Relaxed structures: I-42d AgInS2(103) on Cm ScAl3N4(010) [wurtzite (11-20)]

2 cells of AgInS2(103) on 2 of ScAl3N4(010), with [010] along [001]; the film is strained by −3.2% and −4.9% in the plane and +5.1% along its normal. The learned potential PET-MAD placed the film on the substrate, for up to three pairs of terminations. DFT then relaxed up to 6 Å on each side of the interface, with the rest of the substrate held and the rest of the film rigid, and the same atoms of each slab alone.

The interface (28 Ag, 72 Al, 28 In, 96 N, 56 S and 24 Sc atoms), relaxed in r2SCAN+rVV10:
304
Lattice="5.592 0 0 0.0007 20.2223 0 0 0 56" pbc="T T F"
Sc 2.716 4.989 7.247
Sc 2.717 15.1 7.247
N 4.553 9.406 7.328
N 4.553 19.517 7.328
N 4.642 4.471 7.531
N 4.642 14.582 7.531
N 2.857 1.934 7.613
N 2.779 6.927 7.608
N 2.858 12.045 7.613
N 2.779 17.038 7.608
Al 3.014 0.13 7.697
Al 4.407 7.66 7.732
Al 3.014 10.241 7.697
Al 4.408 17.771 7.732
Al 4.484 2.709 7.824
Al 4.484 12.82 7.824
N 1.727 4.414 8.942
Sc 0.026 10.06 8.923
N 1.728 14.525 8.942
Sc 0.026 20.172 8.923
Al 5.574 5.096 9.02
Al 5.574 15.207 9.02
N 0.006 2.033 9.119
Al 1.829 2.548 9.068
N 0.002 7.06 9.076
Al 1.869 7.601 9.064
N 2.005 9.515 9.061
N 0.006 12.145 9.119
Al 1.83 12.659 9.068
N 0.002 17.171 9.076
Al 1.869 17.712 9.064
N 2.005 19.626 9.061
Sc 2.772 5.04 10.599
N 4.581 9.48 10.6
Sc 2.773 15.152 10.599
N 4.581 19.592 10.6
Al 2.841 0.035 10.668
N 2.82 2.008 10.672
Al 4.686 2.615 10.709
N 4.776 4.523 10.665
N 2.784 7.117 10.687
Al 4.636 7.603 10.693
Al 2.841 10.146 10.668
N 2.82 12.119 10.672
Al 4.686 12.726 10.709
N 4.776 14.634 10.665
N 2.784 17.228 10.687
Al 4.636 17.714 10.693
Sc 0.001 -0.002 12.253
N 0.002 2.079 12.253
Al 1.863 2.544 12.253
N 1.758 4.414 12.253
Al 0.037 5.108 12.253
N 0.039 7.068 12.253
Al 1.907 7.681 12.253
N 1.998 9.583 12.253
Sc 0.002 10.11 12.253
N 0.003 12.19 12.253
Al 1.863 12.656 12.253
N 1.758 14.525 12.253
Al 0.037 15.219 12.253
N 0.04 17.179 12.253
Al 1.907 17.792 12.253
N 1.998 19.694 12.253
Al 2.833 0.052 13.854
N 2.835 2.012 13.854
Al 4.702 2.625 13.854
N 4.794 4.527 13.854
Sc 2.797 5.054 13.854
N 2.799 7.134 13.854
Al 4.659 7.6 13.854
N 4.554 9.47 13.854
Al 2.833 10.163 13.854
N 2.835 12.123 13.854
Al 4.703 12.736 13.854
N 4.794 14.639 13.854
Sc 2.798 15.165 13.854
N 2.799 17.245 13.854
Al 4.659 17.711 13.854
N 4.555 19.581 13.854
Sc 0.001 -0.002 15.455
N 0.002 2.079 15.455
Al 1.863 2.544 15.455
N 1.758 4.414 15.455
Al 0.037 5.108 15.455
N 0.039 7.068 15.455
Al 1.907 7.681 15.455
N 1.998 9.583 15.455
Sc 0.002 10.11 15.455
N 0.003 12.19 15.455
Al 1.863 12.656 15.455
N 1.758 14.525 15.455
Al 0.037 15.219 15.455
N 0.04 17.179 15.455
Al 1.907 17.792 15.455
N 1.998 19.694 15.455
Al 2.833 0.052 17.056
N 2.835 2.012 17.056
Al 4.702 2.625 17.056
N 4.794 4.527 17.056
Sc 2.797 5.054 17.056
N 2.799 7.134 17.056
Al 4.659 7.6 17.056
N 4.554 9.47 17.056
Al 2.833 10.163 17.056
N 2.835 12.123 17.056
Al 4.703 12.736 17.056
N 4.794 14.639 17.056
Sc 2.798 15.165 17.056
N 2.799 17.245 17.056
Al 4.659 17.711 17.056
N 4.555 19.581 17.056
Sc 0.001 -0.002 18.656
N 0.002 2.079 18.656
Al 1.863 2.544 18.656
N 1.758 4.414 18.656
Al 0.037 5.108 18.656
N 0.039 7.068 18.656
Al 1.907 7.681 18.656
N 1.998 9.583 18.656
Sc 0.002 10.11 18.656
N 0.003 12.19 18.656
Al 1.863 12.656 18.656
N 1.758 14.525 18.656
Al 0.037 15.219 18.656
N 0.04 17.179 18.656
Al 1.907 17.792 18.656
N 1.998 19.694 18.656
N 2.806 7.059 20.231
Al 2.86 10.164 20.196
N 2.844 12.129 20.225
Al 4.703 12.729 20.213
N 2.789 17.218 20.204
Al 4.631 17.723 20.225
Al 2.82 0.075 20.257
N 2.809 2.058 20.304
Al 4.701 2.625 20.274
N 4.802 4.527 20.269
Sc 2.78 4.982 20.327
Al 4.649 7.584 20.254
N 4.581 9.465 20.292
N 4.787 14.636 20.262
Sc 2.782 15.145 20.31
N 4.546 19.602 20.262
N 1.983 9.489 21.684
N 0.03 12.099 21.74
Al 1.849 17.786 21.74
Al 1.904 7.599 21.803
Al 1.842 12.663 21.786
N 5.582 17.191 21.839
N 1.96 19.682 21.804
Sc 5.566 0.005 21.893
N 5.551 2.087 21.911
Al 1.813 2.577 21.929
Al 5.589 5.082 21.897
N 0.011 7.075 21.886
Sc 0.024 10.03 21.945
Al 0.021 15.234 21.873
N 1.761 4.465 22.033
N 1.749 14.515 21.962
Al 2.784 10.121 23.191
Al 4.694 12.676 23.249
N 2.743 17.099 23.224
N 2.883 12.055 23.286
Al 4.468 17.771 23.331
N 4.755 14.553 23.404
Al 4.595 2.53 23.528
N 4.681 4.467 23.45
N 2.791 7.169 23.469
Al 4.632 7.641 23.483
N 4.473 19.638 23.455
Al 2.736 20.201 23.466
N 2.72 1.951 23.555
N 4.447 9.507 23.575
Sc 2.787 15.083 23.652
Sc 2.716 5.058 23.779
N 1.517 9.918 24.586
Al 1.615 17.449 24.666
Al 1.82 8.041 24.823
Al 1.851 11.795 24.838
N 0.116 12.408 24.825
N 1.838 19.339 24.836
Al 5.587 5.138 24.932
N 5.351 17.493 24.916
Al 1.622 2.458 25.02
N 0.192 7.068 24.954
Al 0.09 14.355 25.019
N 5.478 1.806 25.119
Sc 5.521 19.837 25.22
N 1.52 4.245 25.272
Sc 5.199 10.315 25.29
N 1.602 15.461 25.322
S 4.034 4.904 26.645
S 3.17 8.687 26.602
S 5.043 17.794 26.571
Ag 2.71 18.919 26.849
In 4.808 2.532 27.041
In 4.991 7.186 27.011
In 3.374 12.4 27
S 4.576 14.637 26.998
In 1.131 15.911 27.345
S 2.678 1.266 27.356
Ag 1.632 4.738 27.613
S 0.022 11.142 27.803
Ag 1.435 9.218 28.422
S 2.729 17.07 28.764
S 0.696 6.84 29.005
S 0.264 3.207 29.205
S 2.649 12.797 29.407
Ag 3.884 14.926 29.739
In 1.72 1.328 29.799
In 4.437 11.197 29.981
S 0.131 19.666 30.066
S 3.125 9.182 30.355
In 4.494 7.157 30.721
In 1.477 17.76 30.761
S 2.907 5.36 31.104
S 0.175 15.684 31.135
Ag 4.639 3.538 31.408
Ag 1.708 13.755 31.552
S 3.014 1.587 31.922
S 0.218 11.698 31.922
Ag 1.794 9.775 32.374
Ag 4.591 19.886 32.374
S 0.238 7.802 32.679
S 3.035 17.913 32.679
In 1.714 5.921 33.199
In 4.51 16.032 33.199
S 0.271 3.976 33.588
S 3.067 14.088 33.588
In 1.712 2.029 33.966
In 4.508 12.14 33.966
S 0.236 0.148 34.484
S 3.032 10.259 34.484
Ag 4.607 8.299 34.792
Ag 1.811 18.41 34.792
S 3.014 6.382 35.24
S 0.218 16.494 35.24
Ag 4.59 4.46 35.692
Ag 1.794 14.571 35.692
S 3.034 2.487 35.996
S 0.238 12.598 35.996
In 4.51 0.606 36.517
In 1.714 10.717 36.517
S 0.271 8.772 36.906
S 3.068 18.883 36.906
In 1.712 6.825 37.284
In 4.508 16.936 37.284
S 0.236 4.943 37.801
S 3.032 15.055 37.801
Ag 1.811 2.984 38.11
Ag 4.607 13.095 38.11
S 0.217 1.067 38.557
S 3.014 11.178 38.557
Ag 4.59 9.255 39.009
Ag 1.795 19.366 39.009
S 3.034 7.282 39.314
S 0.239 17.394 39.314
In 4.51 5.401 39.834
In 1.714 15.512 39.834
S 3.067 3.457 40.224
S 0.271 13.568 40.224
In 4.508 1.51 40.601
In 1.712 11.621 40.601
S 0.236 9.739 41.119
S 3.033 19.85 41.119
Ag 1.811 7.78 41.428
Ag 4.607 17.891 41.428
S 0.218 5.863 41.875
S 3.014 15.974 41.875
Ag 1.794 3.94 42.327
Ag 4.59 14.051 42.327
S 0.238 1.967 42.632
S 3.034 12.078 42.632
In 1.714 0.086 43.152
In 4.51 10.197 43.152
S 3.031 8.267 43.608
S 0.235 18.378 43.608
In 4.536 6.334 43.934
In 1.741 16.445 43.934
S 2.955 4.522 44.435
S 0.159 14.633 44.435
Ag 4.223 2.421 44.501
Ag 1.427 12.532 44.501
S 3.086 0.303 45.197
S 0.29 10.414 45.197
S 0.22 6.733 46.015
Ag 2.069 8.571 45.959
S 3.016 16.844 46.015
Ag 4.865 18.682 45.959
S 0.317 2.709 46.482
S 3.113 12.82 46.482
In 1.69 4.804 46.569
In 4.487 14.916 46.569
In 1.287 0.489 46.827
In 4.083 10.6 46.827
Ag 3.934 6.827 47.695
Ag 1.138 16.938 47.695
Ag 4.317 3.688 47.929
Ag 1.521 13.799 47.929
S 2.975 9.106 48.242
S 0.179 19.218 48.242
S 2.596 5.023 48.798
S 5.392 15.134 48.798

The strained slab of I-42d AgInS2(103) alone (28 Ag, 28 In and 56 S atoms), relaxed in r2SCAN+rVV10:
112
Lattice="5.592 0 0 0.0007 20.2223 0 0 0 38.4" pbc="T T F"
S 2.987 8.647 7.643
S 0.192 18.758 7.643
S 3.255 4.731 8.559
S 0.46 14.842 8.559
In 4.116 7.059 8.877
In 1.32 17.171 8.877
S 3.054 0.885 9.803
Ag 2.081 9.131 9.839
S 0.258 10.996 9.803
Ag 4.878 19.243 9.839
In 4.172 3.006 9.946
In 1.376 13.117 9.946
S 0.293 7.126 10.574
S 3.089 17.238 10.574
Ag 1.964 5.184 10.66
Ag 4.759 15.294 10.659
S 0.448 3.255 11.461
S 3.244 13.366 11.461
In 1.7 1.116 11.836
In 4.496 11.227 11.836
S 3.019 9.319 12.197
S 0.223 19.431 12.196
In 4.53 7.392 12.61
In 1.735 17.503 12.609
S 2.983 5.525 13.044
S 0.187 15.637 13.043
Ag 4.537 3.567 13.457
Ag 1.741 13.679 13.457
S 3.023 1.591 13.883
S 0.227 11.702 13.883
Ag 1.804 9.779 14.335
Ag 4.6 19.89 14.335
S 0.248 7.806 14.64
S 3.044 17.918 14.64
In 1.723 5.925 15.16
In 4.52 16.036 15.16
S 0.281 3.981 15.549
S 3.077 14.092 15.549
In 1.721 2.034 15.927
In 4.517 12.145 15.927
S 0.245 0.152 16.445
S 3.042 10.263 16.445
Ag 4.616 8.303 16.753
Ag 1.821 18.415 16.753
S 3.023 6.387 17.201
S 0.228 16.498 17.201
Ag 4.6 4.464 17.653
Ag 1.804 14.575 17.653
S 3.044 2.491 17.958
S 0.248 12.602 17.958
In 4.519 0.61 18.478
In 1.723 10.721 18.478
S 0.281 8.776 18.867
S 3.077 18.888 18.867
In 1.721 6.829 19.245
In 4.518 16.941 19.245
S 0.246 4.948 19.762
S 3.042 15.059 19.762
Ag 1.82 2.988 20.071
Ag 4.616 13.099 20.071
S 0.227 1.071 20.519
S 3.023 11.182 20.519
Ag 4.6 9.26 20.97
Ag 1.804 19.371 20.97
S 3.044 7.287 21.275
S 0.248 17.398 21.275
In 4.519 5.406 21.795
In 1.724 15.517 21.795
S 3.077 3.461 22.185
S 0.281 13.572 22.185
In 4.517 1.514 22.562
In 1.721 11.625 22.562
S 0.246 9.743 23.08
S 3.042 19.855 23.08
Ag 1.82 7.784 23.389
Ag 4.617 17.895 23.389
S 0.227 5.867 23.836
S 3.023 15.978 23.836
Ag 1.804 3.944 24.288
Ag 4.6 14.055 24.288
S 0.248 1.972 24.593
S 3.044 12.083 24.593
In 1.723 0.09 25.113
In 4.519 10.201 25.113
S 3.04 8.271 25.569
S 0.245 18.383 25.569
In 4.546 6.338 25.895
In 1.75 16.449 25.895
S 2.964 4.527 26.396
S 0.169 14.638 26.396
Ag 4.232 2.425 26.462
Ag 1.436 12.536 26.462
S 3.095 0.307 27.158
S 0.3 10.418 27.158
Ag 2.078 8.575 27.92
Ag 4.874 18.686 27.92
S 0.229 6.737 27.976
S 3.026 16.848 27.976
S 0.326 2.713 28.443
S 3.122 12.824 28.443
In 1.7 4.809 28.53
In 4.496 14.92 28.53
In 1.296 0.493 28.789
In 4.093 10.604 28.789
Ag 3.944 6.831 29.656
Ag 1.148 16.942 29.656
Ag 4.326 3.692 29.89
Ag 1.531 13.804 29.89
S 2.984 9.111 30.203
S 0.189 19.222 30.203
S 2.605 5.027 30.759
S 5.402 15.138 30.759

The interface (28 Ag, 72 Al, 28 In, 96 N, 56 S and 24 Sc atoms), relaxed in r2SCAN+rVV10:
304
Lattice="5.592 0 0 0.0007 20.2223 0 0 0 56" pbc="T T F"
Sc 2.716 4.989 6.704
Sc 2.717 15.1 6.704
N 4.553 9.406 6.785
N 4.553 19.517 6.785
N 4.642 4.471 6.988
N 4.642 14.582 6.988
N 2.857 1.934 7.071
N 2.779 6.927 7.066
N 2.858 12.045 7.071
N 2.779 17.038 7.066
Al 3.014 0.13 7.155
Al 4.407 7.66 7.189
Al 3.014 10.241 7.155
Al 4.408 17.771 7.189
Al 4.484 2.709 7.282
Al 4.484 12.82 7.282
N 1.727 4.414 8.399
Sc 0.026 10.06 8.38
N 1.728 14.525 8.399
Sc 0.026 20.172 8.38
Al 1.829 2.548 8.526
Al 5.574 5.096 8.478
N 0.002 7.06 8.533
Al 1.869 7.601 8.521
N 2.005 9.515 8.519
Al 1.83 12.659 8.526
Al 5.574 15.207 8.478
N 0.002 17.171 8.533
Al 1.869 17.712 8.521
N 2.005 19.626 8.519
N 0.006 2.033 8.576
N 0.006 12.145 8.576
Al 2.841 0.035 10.125
N 2.82 2.008 10.13
N 4.776 4.523 10.122
Sc 2.772 5.04 10.057
N 2.784 7.117 10.145
N 4.581 9.48 10.057
Al 2.841 10.146 10.125
N 2.82 12.119 10.13
N 4.776 14.634 10.122
Sc 2.773 15.152 10.057
N 2.784 17.228 10.145
N 4.581 19.592 10.057
Al 4.686 2.615 10.167
Al 4.636 7.603 10.15
Al 4.686 12.726 10.167
Al 4.636 17.714 10.15
Sc 0.001 -0.002 11.711
N 0.002 2.079 11.711
Al 1.863 2.544 11.711
N 1.758 4.414 11.711
Al 0.037 5.108 11.711
N 0.039 7.068 11.711
Al 1.907 7.681 11.711
N 1.998 9.583 11.711
Sc 0.002 10.11 11.711
N 0.003 12.19 11.711
Al 1.863 12.656 11.711
N 1.758 14.525 11.711
Al 0.037 15.219 11.711
N 0.04 17.179 11.711
Al 1.907 17.792 11.711
N 1.998 19.694 11.711
Al 2.833 0.052 13.312
N 2.835 2.012 13.312
Al 4.702 2.625 13.312
N 4.794 4.527 13.312
Sc 2.797 5.054 13.312
N 2.799 7.134 13.312
Al 4.659 7.6 13.312
N 4.554 9.47 13.312
Al 2.833 10.163 13.312
N 2.835 12.123 13.312
Al 4.703 12.736 13.312
N 4.794 14.639 13.312
Sc 2.798 15.165 13.312
N 2.799 17.245 13.312
Al 4.659 17.711 13.312
N 4.555 19.581 13.312
Sc 0.001 -0.002 14.912
N 0.002 2.079 14.912
Al 1.863 2.544 14.912
N 1.758 4.414 14.912
Al 0.037 5.108 14.912
N 0.039 7.068 14.912
Al 1.907 7.681 14.912
N 1.998 9.583 14.912
Sc 0.002 10.11 14.912
N 0.003 12.19 14.912
Al 1.863 12.656 14.912
N 1.758 14.525 14.912
Al 0.037 15.219 14.912
N 0.04 17.179 14.912
Al 1.907 17.792 14.912
N 1.998 19.694 14.912
Al 2.833 0.052 16.513
N 2.835 2.012 16.513
Al 4.702 2.625 16.513
N 4.794 4.527 16.513
Sc 2.797 5.054 16.513
N 2.799 7.134 16.513
Al 4.659 7.6 16.513
N 4.554 9.47 16.513
Al 2.833 10.163 16.513
N 2.835 12.123 16.513
Al 4.703 12.736 16.513
N 4.794 14.639 16.513
Sc 2.798 15.165 16.513
N 2.799 17.245 16.513
Al 4.659 17.711 16.513
N 4.555 19.581 16.513
Sc 0.001 -0.002 18.114
N 0.002 2.079 18.114
Al 1.863 2.544 18.114
N 1.758 4.414 18.114
Al 0.037 5.108 18.114
N 0.039 7.068 18.114
Al 1.907 7.681 18.114
N 1.998 9.583 18.114
Sc 0.002 10.11 18.114
N 0.003 12.19 18.114
Al 1.863 12.656 18.114
N 1.758 14.525 18.114
Al 0.037 15.219 18.114
N 0.04 17.179 18.114
Al 1.907 17.792 18.114
N 1.998 19.694 18.114
Al 2.839 0.04 19.724
N 2.835 2.017 19.683
Al 4.692 2.618 19.662
N 4.787 4.534 19.708
Sc 2.791 5.041 19.741
N 2.795 7.109 19.708
Al 4.649 7.618 19.712
Al 2.834 10.169 19.708
N 2.827 12.134 19.712
Al 4.701 12.708 19.707
N 4.795 14.617 19.709
Sc 2.798 15.132 19.747
N 2.811 17.218 19.682
Al 4.66 17.726 19.701
N 4.574 9.491 19.76
N 4.581 19.604 19.767
N 0.006 2.051 21.179
Al 1.837 2.534 21.227
N 1.972 9.559 21.249
Al 1.9 17.752 21.246
Al 0.039 5.12 21.291
N 0.001 7.084 21.323
Al 1.885 7.667 21.287
N 5.584 12.119 21.28
Al 1.83 12.647 21.303
Al 0.04 15.213 21.292
N 0.032 17.174 21.266
N 1.988 19.659 21.316
N 1.776 4.423 21.402
N 1.772 14.528 21.392
Sc 5.563 10.039 21.46
Sc 5.583 20.2 21.454
N 2.852 1.959 22.795
Al 4.682 2.542 22.76
N 2.817 17.169 22.838
Al 2.806 -0.001 22.944
N 4.79 4.436 22.871
N 2.752 7.07 22.918
Al 2.7 10.146 22.897
N 2.805 12.097 22.89
Al 4.665 12.661 22.854
N 4.79 14.549 22.873
Al 4.642 17.674 22.899
Sc 2.829 5.018 23.047
Al 4.582 7.593 22.965
N 4.408 9.457 23.093
Sc 2.821 15.086 23.07
N 4.52 19.523 23.088
N 0.085 1.785 24.055
Al 1.67 2.511 24.108
Al 1.697 17.829 24.14
N 1.561 9.531 24.202
Al 0.167 5.11 24.282
Al 1.636 7.738 24.292
Al 0.233 15.213 24.263
N 0.12 16.997 24.262
N 0.004 6.892 24.397
N 5.59 12.076 24.355
Al 1.777 12.602 24.419
N 1.834 19.612 24.462
N 1.738 4.27 24.66
N 1.798 14.418 24.711
Sc 5.455 0.003 24.803
Sc 5.346 10.107 24.772
Ag 3.177 3.488 26.092
Ag 5.09 13.226 26.083
S 2.659 11.3 26.298
Ag 2.6 19.916 26.514
S 4.417 1.575 26.816
S 2.292 7.605 26.844
S 4.58 18.195 26.965
Ag 1.111 9.754 27.565
In 0.887 6.102 28.04
In 3.59 16.436 28.136
S 4.744 14.273 28.213
S 1.792 3.896 28.294
In 3.279 12.257 28.44
In 0.247 1.977 28.689
S 1.777 0.071 29.009
S 4.807 10.304 29.019
Ag 3.109 8.383 29.169
Ag 5.572 18.48 29.184
S 4.762 6.471 29.754
S 1.85 16.602 29.834
Ag 3.209 4.531 30.239
Ag 0.54 14.512 30.375
S 2 12.509 30.547
S 4.568 2.468 30.73
In 3.131 0.497 31.025
In 0.482 10.643 31.111
S 1.943 8.675 31.413
S 4.661 18.825 31.494
In 0.447 6.741 31.869
In 3.244 16.852 31.869
S 1.923 4.859 32.387
S 4.719 14.97 32.387
Ag 0.348 2.9 32.695
Ag 3.144 13.011 32.695
S 1.941 0.983 33.143
S 4.737 11.094 33.143
Ag 3.161 9.171 33.595
Ag 0.365 19.282 33.595
S 4.717 7.198 33.9
S 1.921 17.309 33.9
In 3.241 5.317 34.42
In 0.445 15.428 34.42
S 4.684 3.373 34.809
S 1.888 13.484 34.809
In 3.243 1.425 35.187
In 0.447 11.537 35.187
S 1.923 9.655 35.704
S 4.719 19.766 35.704
Ag 0.348 7.695 36.013
Ag 3.145 17.806 36.013
S 1.941 5.779 36.46
S 4.737 15.89 36.46
Ag 0.365 3.856 36.912
Ag 3.161 13.967 36.912
S 1.92 1.883 37.217
S 4.717 11.994 37.217
In 0.445 0.002 37.737
In 3.241 10.113 37.737
S 4.684 8.168 38.127
S 1.888 18.279 38.127
In 3.243 6.221 38.504
In 0.447 16.332 38.504
S 4.719 4.34 39.022
S 1.923 14.451 39.022
Ag 3.144 2.38 39.33
Ag 0.348 12.491 39.33
S 4.737 0.463 39.778
S 1.941 10.574 39.778
Ag 0.365 8.652 40.23
Ag 3.161 18.763 40.23
S 1.921 6.679 40.535
S 4.717 16.79 40.535
In 0.445 4.798 41.055
In 3.241 14.909 41.055
S 1.887 2.853 41.444
S 4.684 12.964 41.444
In 0.447 0.906 41.822
In 3.243 11.017 41.822
S 4.719 9.135 42.34
S 1.923 19.246 42.34
Ag 3.144 7.176 42.648
Ag 0.348 17.287 42.648
S 4.737 5.259 43.096
S 1.942 15.37 43.096
Ag 3.233 3.292 43.544
Ag 0.438 13.403 43.544
S 4.754 1.304 43.922
S 1.958 11.415 43.922
In 0.428 9.539 44.368
In 3.224 19.65 44.368
S 1.953 7.634 44.792
S 4.749 17.745 44.792
In 0.482 5.722 45.144
In 3.278 15.833 45.144
S 1.706 3.575 45.517
S 4.502 13.686 45.517
Ag 0.162 1.655 46.279
Ag 2.958 11.766 46.279
S 4.66 9.833 46.394
S 1.864 19.944 46.394
In 3.599 3.839 47.001
In 0.803 13.95 47.001
S 4.715 5.957 47.168
Ag 2.918 7.873 47.157
S 1.919 16.069 47.168
Ag 0.122 17.984 47.157
In 0.835 9.909 48.105
In 3.632 20.02 48.105
S 4.503 2.116 48.417
S 1.707 12.227 48.417
S 1.89 8.266 49.328
S 4.687 18.377 49.328

The strained slab of I-42d AgInS2(103) alone (28 Ag, 28 In and 56 S atoms), relaxed in r2SCAN+rVV10:
112
Lattice="5.592 0 0 0.0007 20.2223 0 0 0 38.4" pbc="T T F"
S 5.163 1.813 7.642
S 2.368 11.924 7.643
S 2.016 7.858 8.218
S 4.811 17.97 8.218
Ag 3.445 3.161 8.491
Ag 0.65 13.272 8.492
Ag 3.822 0.011 8.743
Ag 1.026 10.121 8.743
In 0.873 6.359 9.596
In 3.669 16.47 9.596
In 0.462 2.047 9.88
S 1.851 4.136 9.924
In 3.259 12.158 9.88
S 4.648 14.248 9.925
S 1.945 0.115 10.42
S 4.741 10.226 10.42
Ag 2.875 8.418 10.497
Ag 0.08 18.529 10.497
S 4.681 6.546 11.244
S 1.885 16.658 11.244
Ag 3.501 4.432 11.909
Ag 0.706 14.543 11.91
S 4.79 2.336 12.014
S 1.995 12.446 12.014
In 3.217 0.512 12.5
In 0.421 10.623 12.5
S 1.936 8.693 12.854
S 4.732 18.804 12.854
In 0.458 6.756 13.294
In 3.254 16.867 13.294
S 1.933 4.874 13.812
S 4.73 14.985 13.812
Ag 0.359 2.915 14.121
Ag 3.155 13.026 14.121
S 1.952 0.998 14.568
S 4.748 11.109 14.568
Ag 3.171 9.186 15.02
Ag 0.376 19.297 15.02
S 4.727 7.213 15.325
S 1.932 17.325 15.325
In 3.252 5.332 15.845
In 0.456 15.443 15.845
S 4.694 3.388 16.234
S 1.899 13.499 16.234
In 3.254 1.44 16.612
In 0.458 11.552 16.612
S 1.934 9.67 17.13
S 4.73 19.781 17.13
Ag 0.359 7.71 17.438
Ag 3.155 17.822 17.438
S 1.952 5.794 17.886
S 4.748 15.905 17.886
Ag 0.375 3.871 18.338
Ag 3.172 13.982 18.338
S 1.931 1.898 18.642
S 4.727 12.009 18.642
In 0.456 0.017 19.163
In 3.252 10.128 19.163
S 4.694 8.183 19.552
S 1.899 18.294 19.552
In 3.254 6.236 19.93
In 0.458 16.347 19.93
S 4.729 4.354 20.447
S 1.934 14.466 20.447
Ag 3.155 2.395 20.756
Ag 0.359 12.506 20.756
S 4.748 0.478 21.203
S 1.952 10.589 21.203
Ag 0.375 8.666 21.655
Ag 3.172 18.778 21.655
S 1.931 6.694 21.96
S 4.728 16.805 21.96
In 0.456 4.812 22.48
In 3.252 14.924 22.48
S 1.898 2.868 22.87
S 4.694 12.979 22.87
In 0.458 0.921 23.247
In 3.254 11.032 23.247
S 4.729 9.15 23.765
S 1.934 19.261 23.765
Ag 3.155 7.191 24.074
Ag 0.359 17.302 24.074
S 4.748 5.274 24.521
S 1.952 15.385 24.521
Ag 3.244 3.307 24.969
Ag 0.448 13.418 24.969
S 4.765 1.319 25.348
S 1.969 11.43 25.348
In 0.439 9.554 25.793
In 3.235 19.665 25.793
S 1.964 7.649 26.218
S 4.76 17.76 26.218
In 0.493 5.737 26.57
In 3.289 15.848 26.57
S 1.716 3.59 26.942
S 4.513 13.701 26.942
Ag 0.172 1.67 27.704
Ag 2.969 11.781 27.704
S 4.67 9.848 27.82
S 1.875 19.959 27.82
In 3.609 3.854 28.427
In 0.814 13.965 28.427
S 4.726 5.972 28.593
Ag 2.929 7.888 28.583
S 1.93 16.084 28.593
Ag 0.133 17.999 28.583
In 0.846 9.924 29.53
In 3.642 20.035 29.53
S 4.513 2.131 29.842
S 1.718 12.242 29.842
S 1.901 8.281 30.753
S 4.697 18.392 30.753
